Relaxed structures from a DFT study of CH2C(O)CHC(CH)O adsorbed on Rh(111)

They can include metastable forms and reference structures, such as a clean host or a free molecule. Learned potentials proposed many of the starting structures, and made any amorphous part.

A slab (C5H4O2Rh64), relaxed in rev-vdW-DF2 with the first 32 atoms held:
75
Lattice="10.7803 0 0 -5.3901 9.336 0 0 0 22.5" pbc="T T F"
Rh 0 1.556 6
Rh 2.695 1.556 6
Rh 5.39 1.556 6
Rh 8.085 1.556 6
Rh -1.347 3.89 6
Rh 1.347 3.89 6
Rh 4.043 3.89 6
Rh 6.738 3.89 6
Rh -2.695 6.224 6
Rh 0 6.224 6
Rh 2.695 6.224 6
Rh 5.39 6.224 6
Rh -4.043 8.558 6
Rh -1.348 8.558 6
Rh 1.348 8.558 6
Rh 4.043 8.558 6
Rh 1.347 0.778 8.2
Rh 4.043 0.778 8.2
Rh 6.738 0.778 8.2
Rh 9.433 0.778 8.2
Rh 0 3.112 8.2
Rh 2.695 3.112 8.2
Rh 5.39 3.112 8.2
Rh 8.085 3.112 8.2
Rh -1.347 5.446 8.2
Rh 1.347 5.446 8.2
Rh 4.043 5.446 8.2
Rh 6.738 5.446 8.2
Rh -2.695 7.78 8.2
Rh 0 7.78 8.2
Rh 2.695 7.78 8.2
Rh 5.39 7.78 8.2
Rh 0.008 0.013 10.364
Rh 2.683 0.016 10.381
Rh 5.377 0.008 10.36
Rh 8.088 0.001 10.363
Rh -1.347 2.334 10.361
Rh 1.346 2.335 10.392
Rh 6.733 2.34 10.359
Rh 4.033 2.35 10.379
Rh -2.696 4.674 10.371
Rh 0.014 4.655 10.383
Rh 2.692 4.656 10.391
Rh 5.375 4.666 10.384
Rh -1.355 7.005 10.362
Rh 1.342 6.996 10.357
Rh 4.037 7.004 10.366
Rh 6.73 7.011 10.367
Rh 5.415 1.542 12.52
Rh 8.069 1.562 12.521
Rh -1.366 3.884 12.526
Rh 6.749 3.898 12.526
Rh -2.714 6.244 12.534
Rh -0.023 6.24 12.524
Rh 5.387 6.231 12.519
Rh 2.676 6.256 12.518
Rh -1.343 8.547 12.527
Rh 4.007 8.55 12.526
Rh 1.332 8.559 12.518
Rh -0.033 1.548 12.618
Rh 2.716 1.544 12.562
Rh 1.298 3.916 12.633
Rh 4.056 3.899 12.598
Rh -4.049 8.564 12.647
C 0.463 0.289 14.164
O 3.799 3.715 14.616
C 2.612 1.642 14.652
C 2.63 3.112 14.66
H 5.018 9.116 14.695
C 1.423 3.909 14.755
H 3.528 1.226 15.095
H 1.591 4.933 15.104
C 1.368 0.927 15.153
H 0.544 3.424 15.189
O 1.139 0.884 16.354

A slab (C5H4O2Rh64), relaxed in rev-vdW-DF2 with the first 32 atoms held:
75
Lattice="10.7803 0 0 -5.3901 9.336 0 0 0 22.5" pbc="T T F"
Rh 0 1.556 6
Rh 2.695 1.556 6
Rh 5.39 1.556 6
Rh 8.085 1.556 6
Rh -1.347 3.89 6
Rh 1.347 3.89 6
Rh 4.043 3.89 6
Rh 6.738 3.89 6
Rh -2.695 6.224 6
Rh 0 6.224 6
Rh 2.695 6.224 6
Rh 5.39 6.224 6
Rh -4.043 8.558 6
Rh -1.348 8.558 6
Rh 1.348 8.558 6
Rh 4.043 8.558 6
Rh 1.347 0.778 8.2
Rh 4.043 0.778 8.2
Rh 6.738 0.778 8.2
Rh 9.433 0.778 8.2
Rh 0 3.112 8.2
Rh 2.695 3.112 8.2
Rh 5.39 3.112 8.2
Rh 8.085 3.112 8.2
Rh -1.347 5.446 8.2
Rh 1.347 5.446 8.2
Rh 4.043 5.446 8.2
Rh 6.738 5.446 8.2
Rh -2.695 7.78 8.2
Rh 0 7.78 8.2
Rh 2.695 7.78 8.2
Rh 5.39 7.78 8.2
Rh -0.003 0.01 10.356
Rh 2.714 0.012 10.395
Rh 5.384 0.008 10.376
Rh 8.069 0.005 10.362
Rh 1.351 2.339 10.365
Rh 4.037 2.333 10.387
Rh 6.708 2.323 10.385
Rh 9.414 2.334 10.372
Rh 0.01 4.672 10.38
Rh 2.693 4.669 10.363
Rh 5.362 4.653 10.389
Rh 8.068 4.671 10.354
Rh -4.049 7.012 10.354
Rh -1.352 7.025 10.381
Rh 1.339 7.012 10.359
Rh 4.033 7.01 10.356
Rh -0.052 1.576 12.514
Rh 8.1 1.584 12.541
Rh -1.366 3.91 12.525
Rh 6.742 3.933 12.522
Rh -2.708 6.219 12.518
Rh -0.009 6.235 12.519
Rh 5.394 6.242 12.517
Rh 2.682 6.278 12.515
Rh -4.077 8.546 12.515
Rh 4.062 8.561 12.525
Rh 2.6 1.542 12.619
Rh 1.325 3.939 12.554
Rh 4.015 3.966 12.572
Rh -1.385 8.529 12.573
Rh 1.397 8.544 12.61
Rh 5.383 1.607 12.723
C 6.482 0.408 14.156
O 3.094 3.682 14.435
C 5.081 0.533 14.6
C 3.243 2.357 14.606
O -1.14 8.857 14.592
C 2.096 1.521 14.74
C 4.646 1.911 14.742
H 7.27 0.846 14.795
H 1.151 2.03 14.955
H 2.226 0.522 15.157
H 5.322 2.641 15.199

A slab (C5H4O2Rh64), relaxed in rev-vdW-DF2 with the first 32 atoms held:
75
Lattice="10.7803 0 0 -5.3901 9.336 0 0 0 22.5" pbc="T T F"
Rh 0 1.556 6
Rh 2.695 1.556 6
Rh 5.39 1.556 6
Rh 8.085 1.556 6
Rh -1.347 3.89 6
Rh 1.347 3.89 6
Rh 4.043 3.89 6
Rh 6.738 3.89 6
Rh -2.695 6.224 6
Rh 0 6.224 6
Rh 2.695 6.224 6
Rh 5.39 6.224 6
Rh -4.043 8.558 6
Rh -1.348 8.558 6
Rh 1.348 8.558 6
Rh 4.043 8.558 6
Rh 1.347 0.778 8.2
Rh 4.043 0.778 8.2
Rh 6.738 0.778 8.2
Rh 9.433 0.778 8.2
Rh 0 3.112 8.2
Rh 2.695 3.112 8.2
Rh 5.39 3.112 8.2
Rh 8.085 3.112 8.2
Rh -1.347 5.446 8.2
Rh 1.347 5.446 8.2
Rh 4.043 5.446 8.2
Rh 6.738 5.446 8.2
Rh -2.695 7.78 8.2
Rh 0 7.78 8.2
Rh 2.695 7.78 8.2
Rh 5.39 7.78 8.2
Rh 5.397 4.668 10.344
Rh 0.005 0.007 10.384
Rh 5.375 0.019 10.368
Rh 8.079 0.008 10.36
Rh -1.338 2.325 10.388
Rh 1.344 2.329 10.392
Rh 4.034 2.336 10.368
Rh 6.722 2.329 10.373
Rh 0.028 4.65 10.402
Rh -2.686 4.662 10.36
Rh 2.68 4.659 10.371
Rh -4.041 7.018 10.372
Rh -1.342 7.007 10.361
Rh 1.344 7.008 10.37
Rh 4.039 7.008 10.355
Rh -2.707 9.333 10.372
Rh 8.034 1.567 12.536
Rh -1.361 3.908 12.53
Rh 6.765 3.918 12.51
Rh 4.099 3.966 12.537
Rh -2.68 6.217 12.523
Rh 0.003 6.239 12.533
Rh 5.385 6.233 12.503
Rh 2.692 6.256 12.521
Rh -1.329 8.53 12.516
Rh 1.312 8.603 12.535
Rh 3.987 8.559 12.518
Rh 2.665 1.499 12.559
Rh -0.075 1.572 12.624
Rh 1.377 3.914 12.639
Rh -4.075 8.511 12.585
Rh 5.334 1.617 12.739
C 4.361 2.808 14.166
C 2.924 2.527 14.492
O 2.061 3.533 14.587
O -4.362 8.679 14.639
C 1.134 0.651 14.693
C 2.513 1.158 14.67
C -0.05 1.471 14.77
H 3.264 0.424 14.977
H 5.021 3.185 14.965
H 9.839 0.93 15.103
H 0.074 2.48 15.169

A slab (C5H4O2Rh64), relaxed in rev-vdW-DF2 with the first 32 atoms held:
75
Lattice="10.7803 0 0 -5.3901 9.336 0 0 0 22.5" pbc="T T F"
Rh 0 1.556 6
Rh 2.695 1.556 6
Rh 5.39 1.556 6
Rh 8.085 1.556 6
Rh -1.347 3.89 6
Rh 1.347 3.89 6
Rh 4.043 3.89 6
Rh 6.738 3.89 6
Rh -2.695 6.224 6
Rh 0 6.224 6
Rh 2.695 6.224 6
Rh 5.39 6.224 6
Rh -4.043 8.558 6
Rh -1.348 8.558 6
Rh 1.348 8.558 6
Rh 4.043 8.558 6
Rh 1.347 0.778 8.2
Rh 4.043 0.778 8.2
Rh 6.738 0.778 8.2
Rh 9.433 0.778 8.2
Rh 0 3.112 8.2
Rh 2.695 3.112 8.2
Rh 5.39 3.112 8.2
Rh 8.085 3.112 8.2
Rh -1.347 5.446 8.2
Rh 1.347 5.446 8.2
Rh 4.043 5.446 8.2
Rh 6.738 5.446 8.2
Rh -2.695 7.78 8.2
Rh 0 7.78 8.2
Rh 2.695 7.78 8.2
Rh 5.39 7.78 8.2
Rh 8.081 4.672 10.348
Rh 2.686 0.02 10.375
Rh 5.378 0.027 10.384
Rh 8.073 0.007 10.362
Rh 10.773 0.01 10.36
Rh 1.351 2.343 10.372
Rh 4.032 2.34 10.403
Rh 6.713 2.338 10.379
Rh 9.425 2.336 10.354
Rh 2.689 4.648 10.412
Rh 0.007 4.663 10.378
Rh 5.376 4.658 10.366
Rh -1.355 7.009 10.354
Rh 1.342 7 10.357
Rh 4.034 6.991 10.357
Rh 6.723 7.002 10.361
Rh -0.043 1.541 12.516
Rh 8.091 1.548 12.526
Rh -1.383 3.906 12.514
Rh -2.695 6.232 12.512
Rh -0.021 6.245 12.522
Rh 2.659 6.266 12.529
Rh 5.371 6.255 12.531
Rh -4.066 8.529 12.513
Rh -1.357 8.537 12.514
Rh 1.343 8.551 12.521
Rh 4.026 8.553 12.519
Rh 2.642 1.495 12.627
Rh 5.406 1.516 12.59
Rh 1.286 3.895 12.592
Rh 6.793 3.898 12.585
Rh 4.012 3.933 12.739
C 5.646 4.275 14.137
O 5.245 1.916 14.615
C 4.827 3.154 14.62
O 1.117 3.253 14.567
C 2.288 2.646 14.692
H 5.659 5.199 14.748
C 2.381 1.221 14.765
C 3.442 3.551 14.796
H 1.445 0.702 14.996
H 3.293 0.789 15.179
H 3.218 4.529 15.235

A slab (C5H4O2Rh64), relaxed in rev-vdW-DF2 with the first 32 atoms held:
75
Lattice="10.7803 0 0 -5.3901 9.336 0 0 0 22.5" pbc="T T F"
Rh 0 1.556 6
Rh 2.695 1.556 6
Rh 5.39 1.556 6
Rh 8.085 1.556 6
Rh -1.347 3.89 6
Rh 1.347 3.89 6
Rh 4.043 3.89 6
Rh 6.738 3.89 6
Rh -2.695 6.224 6
Rh 0 6.224 6
Rh 2.695 6.224 6
Rh 5.39 6.224 6
Rh -4.043 8.558 6
Rh -1.348 8.558 6
Rh 1.348 8.558 6
Rh 4.043 8.558 6
Rh 1.347 0.778 8.2
Rh 4.043 0.778 8.2
Rh 6.738 0.778 8.2
Rh 9.433 0.778 8.2
Rh 0 3.112 8.2
Rh 2.695 3.112 8.2
Rh 5.39 3.112 8.2
Rh 8.085 3.112 8.2
Rh -1.347 5.446 8.2
Rh 1.347 5.446 8.2
Rh 4.043 5.446 8.2
Rh 6.738 5.446 8.2
Rh -2.695 7.78 8.2
Rh 0 7.78 8.2
Rh 2.695 7.78 8.2
Rh 5.39 7.78 8.2
Rh -0.003 0.018 10.37
Rh 2.69 0.007 10.358
Rh 5.388 0.01 10.361
Rh 8.087 0.016 10.372
Rh -1.348 2.334 10.39
Rh 1.335 2.338 10.381
Rh 4.03 2.33 10.375
Rh 6.75 2.333 10.385
Rh -2.677 4.657 10.388
Rh -0.017 4.659 10.377
Rh 2.679 4.663 10.367
Rh 5.386 4.66 10.375
Rh -4.039 7.011 10.36
Rh -1.348 7.006 10.37
Rh 1.346 7.007 10.361
Rh 4.039 7.012 10.359
Rh 5.396 1.552 12.532
Rh 4.068 3.918 12.533
Rh 6.714 3.917 12.524
Rh 0.019 6.241 12.522
Rh 5.393 6.241 12.524
Rh -2.704 6.256 12.528
Rh 2.697 6.255 12.526
Rh 4.044 8.535 12.515
Rh -4.037 8.56 12.521
Rh -1.358 8.584 12.528
Rh 1.337 8.564 12.524
Rh -0.012 1.526 12.6
Rh 8.068 1.546 12.632
Rh 2.702 1.572 12.629
Rh -1.345 3.941 12.581
Rh 1.382 3.916 12.595
C 2.292 2.909 14.13
H 3.161 3.385 14.646
O -1.254 3.696 14.607
C 0.074 1.692 14.691
C 8.307 1.653 14.742
C -1.216 2.387 14.674
H 7.474 2.246 15.136
C 1.304 2.462 15.149
H 8.364 0.64 15.156
H 0.034 0.7 15.161
O 1.473 2.664 16.342
